Relaxed structures: Fm-3m NaCl(110) on F-43m GaSb(110)

4 cells of NaCl(110) on 3 of GaSb(110), with [1-10] along [1-1-2]; the film is strained by −4.7% and −4.7% in the plane and +4.2% along its normal. The learned potential PET-MAD placed the film on the substrate, for up to three pairs of terminations. DFT then relaxed up to 6 Å on each side of the interface, with the rest of the substrate held and the rest of the film rigid, and the same atoms of each slab alone.

The interface (40 Cl, 33 Ga, 40 Na and 33 Sb atoms), relaxed in r2SCAN+rVV10:
146
Lattice="4.3202 6.1097 0 -8.6404 6.1097 0 0 0 57.6" pbc="T T F"
Sb -2.166 1.736 7.047
Sb -6.486 7.846 7.047
Sb -2.166 7.846 7.047
Ga -0.007 0.458 7.827
Ga -4.328 6.568 7.827
Ga -0.007 6.568 7.827
Ga -2.155 3.026 9.385
Ga -6.476 9.136 9.385
Ga -2.156 9.136 9.385
Sb -4.317 4.568 9.513
Sb 0.003 4.568 9.513
Sb -4.317 10.677 9.513
Sb -2.157 1.552 11.62
Sb -6.477 7.662 11.62
Sb -2.157 7.662 11.62
Ga 0.003 0.015 11.656
Ga -4.317 6.124 11.656
Ga 0.003 6.124 11.656
Ga -2.16 3.055 13.801
Ga 2.16 3.055 13.801
Sb -4.32 4.582 13.801
Sb 0 4.582 13.801
Ga -2.16 9.165 13.801
Sb -4.32 10.692 13.801
Ga 0 0 15.961
Sb -2.16 1.527 15.961
Ga -4.32 6.11 15.961
Ga 0 6.11 15.961
Sb -6.48 7.637 15.961
Sb -2.16 7.637 15.961
Ga -2.16 3.055 18.122
Ga 2.16 3.055 18.122
Sb -4.32 4.582 18.122
Sb 0 4.582 18.122
Ga -2.16 9.165 18.122
Sb -4.32 10.692 18.122
Ga 0 0 20.282
Sb -2.16 1.527 20.282
Ga -4.32 6.11 20.282
Ga 0 6.11 20.282
Sb -6.48 7.637 20.282
Sb -2.16 7.637 20.282
Ga -2.16 3.055 22.442
Ga 2.16 3.055 22.442
Sb -4.32 4.582 22.442
Sb 0 4.582 22.442
Ga -2.16 9.165 22.442
Sb -4.32 10.692 22.442
Sb -2.14 1.535 24.617
Ga -4.332 6.123 24.572
Ga 0.007 6.118 24.598
Sb -2.166 7.643 24.603
Sb -6.493 7.651 24.611
Ga -4.318 12.199 24.624
Sb -4.332 4.499 26.666
Ga -2.138 3.047 26.795
Sb 0.034 4.578 26.775
Ga -6.446 9.107 26.827
Ga -2.217 9.135 26.786
Sb -4.341 10.708 26.816
Ga -4.324 6.483 28.321
Ga -0.011 6.602 28.463
Ga -0.027 0.235 28.831
Sb -2.145 1.799 29.135
Sb -6.439 7.772 29.116
Sb -2.23 7.838 29.102
Cl -4.669 11.35 31.027
Na -2.679 9.714 31.922
Na -0.989 3.755 32.078
Cl -3.042 5.398 32.054
Na 1.604 6.704 32.12
Na -5.198 6.968 32.11
Cl -0.531 8.251 32.22
Cl 1.253 2.377 32.351
Na -3.98 3.798 34.096
Cl -6.202 5.29 34.061
Cl 0.348 5.291 34.117
Na -1.837 6.83 34.064
Cl -3.99 8.443 34.061
Na 0.369 0.762 34.23
Cl -1.829 2.187 34.173
Na 2.434 3.714 34.274
Na -0.756 3.771 36.185
Cl -2.908 5.307 36.165
Cl 3.558 5.304 36.173
Na -5.056 6.82 36.154
Na 1.368 6.831 36.2
Cl -0.769 8.365 36.193
Na -2.906 9.888 36.18
Cl 1.415 2.228 36.269
Na 0.322 0.718 38.237
Cl -1.838 2.245 38.237
Na -3.998 3.773 38.237
Na 2.482 3.773 38.237
Cl -6.158 5.3 38.237
Cl 0.322 5.3 38.237
Na -1.838 6.828 38.237
Cl -3.998 8.355 38.237
Cl 1.403 2.245 40.281
Na -0.758 3.773 40.281
Cl -2.918 5.3 40.281
Cl 3.563 5.3 40.281
Na -5.078 6.828 40.281
Na 1.403 6.828 40.281
Cl -0.758 8.355 40.281
Na -2.918 9.882 40.281
Na 0.322 0.718 42.326
Cl -1.838 2.245 42.326
Na -3.998 3.773 42.326
Na 2.482 3.773 42.326
Cl -6.158 5.3 42.326
Cl 0.322 5.3 42.326
Na -1.838 6.828 42.326
Cl -3.998 8.355 42.326
Cl 1.403 2.245 44.37
Na -0.758 3.773 44.37
Cl -2.918 5.3 44.37
Cl 3.563 5.3 44.37
Na -5.078 6.828 44.37
Na 1.403 6.828 44.37
Cl -0.758 8.355 44.37
Na -2.918 9.882 44.37
Na 0.324 0.716 46.377
Cl -1.833 2.246 46.434
Na -3.996 3.771 46.377
Na 2.484 3.771 46.377
Cl -6.154 5.301 46.434
Cl 0.327 5.301 46.434
Na -1.836 6.826 46.377
Cl -3.994 8.356 46.434
Cl 1.407 2.244 48.41
Cl -2.913 5.299 48.41
Cl 3.567 5.299 48.41
Cl -0.753 8.354 48.41
Na -0.75 3.776 48.528
Na -5.071 6.831 48.528
Na 1.41 6.831 48.528
Na -2.91 9.886 48.528
Na 0.325 0.714 50.327
Na -3.995 3.769 50.327
Na 2.485 3.769 50.327
Na -1.835 6.824 50.327
Cl -1.828 2.247 50.549
Cl -6.149 5.302 50.549
Cl 0.332 5.302 50.549
Cl -3.988 8.357 50.549

The strained slab of Fm-3m NaCl(110) alone (40 Cl and 40 Na atoms), relaxed in r2SCAN+rVV10:
80
Lattice="4.3202 6.1097 0 -8.6404 6.1097 0 0 0 32" pbc="T T F"
Cl 1.402 2.245 6.755
Cl -2.918 5.3 6.755
Cl 3.562 5.3 6.755
Cl -0.758 8.355 6.755
Na -0.762 3.772 6.975
Na -5.082 6.827 6.975
Na 1.399 6.827 6.975
Na -2.922 9.882 6.975
Na 0.319 0.719 8.776
Na -4.001 3.773 8.776
Na 2.479 3.774 8.776
Na -1.841 6.828 8.776
Cl -1.84 2.246 8.893
Cl -6.16 5.301 8.893
Cl 0.32 5.301 8.893
Cl -4 8.356 8.893
Cl 1.398 2.246 10.87
Na -0.763 3.774 10.924
Cl -2.922 5.301 10.87
Cl 3.558 5.301 10.87
Na -5.083 6.829 10.924
Na 1.397 6.829 10.924
Cl -0.762 8.356 10.87
Na -2.923 9.883 10.924
Na 0.315 0.719 12.932
Cl -1.845 2.247 12.932
Na -4.005 3.774 12.932
Na 2.475 3.774 12.932
Cl -6.165 5.301 12.932
Cl 0.315 5.302 12.932
Na -1.845 6.829 12.932
Cl -4.005 8.356 12.932
Cl 1.395 2.247 14.977
Na -0.765 3.774 14.977
Cl -2.925 5.301 14.977
Cl 3.555 5.302 14.977
Na -5.085 6.829 14.977
Na 1.395 6.829 14.977
Cl -0.765 8.356 14.977
Na -2.925 9.884 14.977
Na 0.315 0.719 17.022
Cl -1.845 2.247 17.022
Na -4.005 3.774 17.022
Na 2.475 3.774 17.022
Cl -6.165 5.301 17.022
Cl 0.315 5.302 17.022
Na -1.845 6.829 17.022
Cl -4.005 8.356 17.022
Cl 1.395 2.247 19.066
Na -0.765 3.774 19.066
Cl -2.925 5.301 19.066
Cl 3.555 5.302 19.066
Na -5.085 6.829 19.066
Na 1.395 6.829 19.066
Cl -0.765 8.356 19.066
Na -2.925 9.884 19.066
Na 0.317 0.717 21.072
Cl -1.841 2.248 21.13
Na -4.003 3.772 21.072
Na 2.477 3.772 21.072
Cl -6.161 5.303 21.13
Cl 0.32 5.303 21.13
Na -1.843 6.827 21.072
Cl -4.001 8.358 21.13
Cl 1.4 2.245 23.106
Cl -2.92 5.3 23.106
Cl 3.56 5.3 23.106
Cl -0.76 8.355 23.106
Na -0.757 3.778 23.223
Na -5.078 6.832 23.223
Na 1.403 6.833 23.223
Na -2.917 9.887 23.223
Na 0.318 0.715 25.023
Na -4.002 3.77 25.023
Na 2.478 3.77 25.023
Na -1.842 6.825 25.023
Cl -1.835 2.248 25.245
Cl -6.156 5.303 25.245
Cl 0.325 5.303 25.245
Cl -3.995 8.358 25.245
